Relaxed crystal structures

Zn3P2 (P42/nmc), relaxed in r2SCAN:
{"group": "P4_2/nmc", "origin": 1, "cell": {"a": 8.038, "c": 11.324}, "sites": [["Zn", "8g", 0, 0.2161, 0.1064], ["Zn", "8g", 0, 0.2836, 0.3854], ["Zn", "8g", 0, 0.2471, 0.6477], ["P", "4c", 0, 0, 0.2468], ["P", "4d", 0, 0.5, 0.2458], ["P", "8f", 0.254, 0.254, 0]]}

Zn3P2 (P42/nmc), relaxed in HSE06:
{"group": "P4_2/nmc", "origin": 1, "cell": {"a": 8.097, "c": 11.409}, "sites": [["Zn", "8g", 0, 0.2162, 0.1063], ["Zn", "8g", 0, 0.2838, 0.3847], ["Zn", "8g", 0, 0.2468, 0.6475], ["P", "4c", 0, 0, 0.2469], ["P", "4d", 0, 0.5, 0.2448], ["P", "8f", 0.2545, 0.2545, 0]]}

Zn3P2 (Ia-3), relaxed in r2SCAN:
{"group": "Ia-3", "cell": {"a": 11.347}, "sites": [["Zn", "48e", 0.3943, 0.1411, 0.3686], ["P", "8b", 0.25, 0.25, 0.25], ["P", "24d", 0.9909, 0, 0.25]]}

Zn3(PO4)2 (R3), relaxed in r2SCAN:
{"group": "R3", "cell": {"a": 13.806, "c": 9.168}, "sites": [["Zn", "9b", 0.0101, 0.2191, 0.4185], ["Zn", "9b", 0.9859, 0.7903, 0.6096], ["Zn", "9b", 0.9828, 0.8069, 0.9572], ["P", "9b", 0.2186, 0.2047, 0.2801], ["P", "9b", 0.7924, 0.8063, 0.7677], ["O", "9b", 0.1239, 0.2297, 0.2909], ["O", "9b", 0.3305, 0.3206, 0.2836], ["O", "9b", 0.2179, 0.1362, 0.4179], ["O", "9b", 0.2131, 0.1371, 0.1469], ["O", "9b", 0.898, 0.7902, 0.7749], ["O", "9b", 0.6869, 0.6936, 0.7619], ["O", "9b", 0.8036, 0.8708, 0.6206], ["O", "9b", 0.7992, 0.8752, 0.899]]}

Zn3(PO4)2 (P21/c), relaxed in r2SCANh:
{"group": "P2_1/c", "cell": {"a": 8.786, "b": 11.364, "c": 5.913, "beta": 98.89}, "sites": [["Zn", "4e", 0.9528, 0.1069, 0.8434], ["Zn", "4e", 0.7085, 0.0439, 0.3248], ["Zn", "4e", 0.3823, 0.1965, 0.1205], ["P", "4e", 0.099, 0.1463, 0.3868], ["P", "4e", 0.6178, 0.0855, 0.8068], ["O", "4e", 0.0759, 0.0665, 0.1737], ["O", "4e", 0.4937, 0.179, 0.8233], ["O", "4e", 0.9619, 0.2262, 0.3901], ["O", "4e", 0.7118, 0.1147, 0.6167], ["O", "4e", 0.249, 0.2156, 0.3754], ["O", "4e", 0.736, 0.0852, 0.0247], ["O", "4e", 0.1231, 0.0739, 0.6111], ["O", "4e", 0.5347, 0.9647, 0.7661]]}

Zn3(PO4)2 (P21/c), relaxed in r2SCAN:
{"group": "P2_1/c", "cell": {"a": 5.943, "b": 4.751, "c": 10.323, "beta": 87.74}, "sites": [["Zn", "2a", 0, 0, 0], ["Zn", "4e", 0.28, 0.9731, 0.2848], ["P", "4e", 0.232, 0.4298, 0.1001], ["O", "4e", 0.2217, 0.7515, 0.1069], ["O", "4e", 0.2601, 0.1842, 0.4608], ["O", "4e", 0.0102, 0.2824, 0.1542], ["O", "4e", 0.415, 0.313, 0.1881]]}
